Relaxed surfaces of MnCo3Fe2 (P-3m1)

Miller indices refer to the conventional cell with roughly a = 4.0 Å, c = 4.9 Å. A slab's termination, or an adsorbate's site, needn't be the most stable one. Unless it was free, the lattice is the bulk crystal's, which may come from another functional.

A (10-12) slab (18 Co, 12 Fe and 6 Mn atoms, net moment 86.3 μB), relaxed in r2SCAN:
36
Lattice="4.0214 0 0 0 8.5312 0 0 0 24.3813" pbc="T T F"
Mn 0 2.854 7.082
Co 2.011 1.368 7.169
Co 2.011 4.344 7.212
Fe 0 5.704 7.239
Co 2.011 7.096 7.181
Fe 0 8.519 7.261
Fe 2.011 2.839 9.118
Mn 2.011 0.003 9.172
Co 0 1.449 9.191
Co 0 4.26 9.167
Fe 2.011 5.694 9.184
Co 0 7.096 9.173
Fe 0 0 11.185
Co 2.011 1.428 11.18
Fe 0 2.856 11.195
Co 2.011 4.249 11.157
Mn 0 5.682 11.194
Co 2.011 7.127 11.211
Fe 2.011 0.004 13.197
Co 0 1.408 13.17
Mn 2.011 2.853 13.187
Co 0 4.286 13.224
Fe 2.011 5.679 13.187
Co 0 7.107 13.201
Mn 0 0 15.209
Co 2.011 1.439 15.208
Fe 0 2.841 15.198
Co 2.011 4.275 15.214
Co 2.011 7.086 15.19
Fe 0 5.696 15.263
Fe 2.011 0.016 17.12
Fe 2.011 2.831 17.143
Co 0 1.438 17.201
Co 0 4.191 17.169
Co 0 7.167 17.212
Mn 2.011 5.681 17.299

A (11-20) slab (18 Co, 12 Fe and 6 Mn atoms, net moment 86.4 μB), relaxed in r2SCAN:
36
Lattice="4.9262 0 0 0 6.9652 0 0 0 24.3334" pbc="T T F"
Mn 0 0 7.073
Co 2.463 0 7.186
Fe 3.282 2.323 7.219
Co 0.856 2.36 7.152
Fe 1.645 4.642 7.219
Co 4.071 4.605 7.152
Fe 1.62 1.156 9.131
Co 4.084 1.156 9.149
Mn 0 3.483 9.143
Co 0.843 5.809 9.149
Fe 3.306 5.809 9.131
Co 2.463 3.483 9.165
Mn 0 0 11.167
Co 2.463 0 11.158
Co 0.85 2.323 11.16
Fe 3.299 2.317 11.167
Fe 1.627 4.648 11.167
Co 4.076 4.642 11.16
Fe 1.627 1.165 13.166
Co 4.076 1.16 13.173
Mn 0 3.483 13.166
Co 2.463 3.483 13.175
Co 0.85 5.806 13.173
Fe 3.299 5.8 13.166
Mn 0 0 15.191
Co 2.463 0 15.169
Co 0.843 2.327 15.184
Fe 3.306 2.327 15.203
Fe 1.62 4.639 15.203
Co 4.084 4.638 15.184
Fe 1.645 1.16 17.114
Co 2.463 3.483 17.147
Fe 3.282 5.806 17.114
Co 4.071 1.123 17.181
Co 0.856 5.843 17.181
Mn 0 3.483 17.26

A (0001) slab (9 Co, 6 Fe and 3 Mn atoms, net moment 43.6 μB), relaxed in r2SCAN with the first 6 atoms held:
18
Lattice="4.0214 0 0 -2.0107 3.4826 0 0 0 28.2091" pbc="T T F"
Co 2.011 1.161 12.066
Fe 0 2.322 12.845
Co 0 0 13.68
Fe 2.011 1.161 14.514
Co 0 2.322 15.293
Mn 0 0 16.143
Co 2.011 1.161 7.245
Fe 0 2.322 7.998
Co 0 0 8.675
Fe 2.011 1.161 9.572
Co 0 2.322 10.359
Mn 0 0 11.216
Co 2.011 1.161 16.99
Fe 0 2.322 17.764
Co 0 0 18.608
Fe 2.011 1.161 19.487
Co 0 2.322 20.109
Mn 0 0 21.072

A (10-10) slab (9 Co, 6 Fe and 3 Mn atoms, net moment 44.6 μB), relaxed in r2SCAN with the first 6 atoms held:
18
Lattice="4.0214 0 0 0 4.9262 0 0 0 23.567" pbc="T T F"
Mn 2.011 0 10.623
Co 2.011 2.463 10.623
Fe 0 1.629 11.783
Co 0 4.077 11.783
Co 2.011 0.849 12.944
Fe 2.011 3.298 12.944
Mn 0 0.078 7.11
Co 0 2.538 7.23
Fe 2.011 1.642 8.328
Co 2.011 4.073 8.273
Fe 0 3.318 9.445
Co 0 0.852 9.456
Co 0 2.462 14.109
Mn 0 4.923 14.114
Fe 2.011 1.626 15.286
Co 2.011 4.085 15.331
Fe 0 3.204 16.329
Co 0 0.789 16.362

A (10-13) slab (42 Co, 28 Fe and 14 Mn atoms, net moment 203.5 μB), relaxed in r2SCAN:
84
Lattice="4.0214 0 0 0 23.1019 0 0 0 24.6767" pbc="T T F"
Mn 0 23.004 7.192
Co 2.011 1.468 7.494
Co 0 12.973 7.525
Fe 0 2.773 7.728
Fe 2.011 14.379 7.72
Co 2.011 4.162 7.913
Co 0 15.74 7.909
Fe 0 5.553 8.225
Fe 2.011 17.15 8.218
Co 2.011 6.93 8.363
Co 0 18.523 8.381
Mn 0 8.429 8.531
Mn 2.011 20.036 8.485
Co 2.011 9.884 8.914
Co 0 21.372 8.999
Fe 2.011 22.719 9.093
Fe 0 11.215 9.184
Co 2.011 12.591 9.3
Co 0 1.034 9.384
Fe 0 14.007 9.617
Fe 2.011 2.442 9.655
Co 2.011 15.393 9.85
Co 0 3.83 9.87
Mn 2.011 5.247 10.119
Mn 0 16.812 10.109
Co 0 6.669 10.37
Co 2.011 18.231 10.365
Fe 2.011 8.055 10.527
Fe 0 19.591 10.567
Co 0 9.442 10.831
Co 2.011 20.987 10.848
Fe 2.011 10.855 11.093
Fe 0 22.397 11.134
Co 2.011 0.681 11.333
Co 0 12.248 11.322
Mn 0 2.094 11.618
Mn 2.011 13.656 11.593
Co 2.011 3.514 11.896
Co 0 15.075 11.866
Fe 0 4.9 12.1
Fe 2.011 16.455 12.093
Co 2.011 6.301 12.338
Co 0 17.852 12.338
Fe 0 7.703 12.576
Fe 2.011 19.25 12.584
Co 2.011 9.089 12.781
Co 0 20.63 12.81
Mn 0 10.509 13.059
Mn 2.011 22.048 13.084
Co 2.011 11.922 13.344
Co 0 0.354 13.355
Fe 0 13.308 13.542
Fe 2.011 1.747 13.583
Co 0 3.161 13.846
Co 2.011 14.717 13.829
Fe 2.011 4.548 14.15
Fe 0 16.114 14.11
Co 0 5.934 14.306
Co 2.011 17.474 14.311
Mn 2.011 7.356 14.558
Mn 0 18.893 14.568
Co 0 8.773 14.807
Co 2.011 20.312 14.827
Fe 2.011 10.16 15.022
Fe 0 21.698 15.06
Co 0 11.568 15.293
Co 2.011 0.012 15.377
Fe 0 1.388 15.493
Fe 2.011 12.986 15.584
Co 0 14.333 15.677
Co 2.011 2.718 15.762
Mn 0 4.174 16.146
Mn 2.011 15.669 16.192
Co 2.011 5.673 16.314
Co 0 17.182 16.296
Fe 0 7.05 16.451
Fe 2.011 18.555 16.459
Co 2.011 8.441 16.763
Co 0 19.965 16.768
Fe 0 9.829 16.949
Fe 2.011 21.325 16.957
Co 2.011 11.135 17.183
Co 0 22.732 17.152
Mn 0 12.701 17.485
